Relaxed surfaces of PdSn2 (Cmce)

Miller indices refer to the conventional cell with roughly a = 12.2 Å, b = 6.5 Å, c = 6.5 Å. A slab's termination, or an adsorbate's site, needn't be the most stable one. Unless it was free, the lattice is the bulk crystal's, which may come from another functional.

A (201) slab (12 Pd and 24 Sn atoms), relaxed in r2SCAN:
36
Lattice="6.5358 0 0 -3.2679 8.9606 0 0 0 26.2667" pbc="T T F"
Sn 1.369 8.284 7.299
Sn 1.619 3.971 7.466
Sn 4.956 4.033 7.452
Pd 3.21 6.283 7.687
Sn -1.923 8.77 7.725
Pd 3.36 1.754 7.843
Sn 5.696 1.466 9.221
Sn -1.611 6.303 9.757
Sn 1.593 6.286 9.811
Pd 0.005 8.581 9.842
Pd 0.016 4.021 9.924
Sn 2.22 2.253 10.168
Sn 4.303 3.719 11.621
Pd -0.01 1.978 11.94
Sn -1.636 8.65 12.048
Sn 1.667 8.668 12.025
Pd 3.277 6.325 12.056
Sn 1.04 4.599 12.452
Sn -1.04 6.1 13.815
Sn 1.636 2.049 14.219
Sn 4.869 2.031 14.241
Pd 3.259 4.374 14.211
Pd 0.01 8.722 14.327
Sn 2.232 6.98 14.646
Sn -2.22 8.447 16.099
Pd -0.016 6.678 16.343
Pd -0.005 2.119 16.425
Sn -1.593 4.414 16.455
Sn 1.611 4.397 16.51
Sn 4.108 0.273 17.046
Pd 3.176 8.945 18.424
Sn 1.923 1.93 18.542
Pd 3.326 4.416 18.579
Sn -1.619 6.729 18.801
Sn 1.58 6.666 18.815
Sn 5.167 2.416 18.968
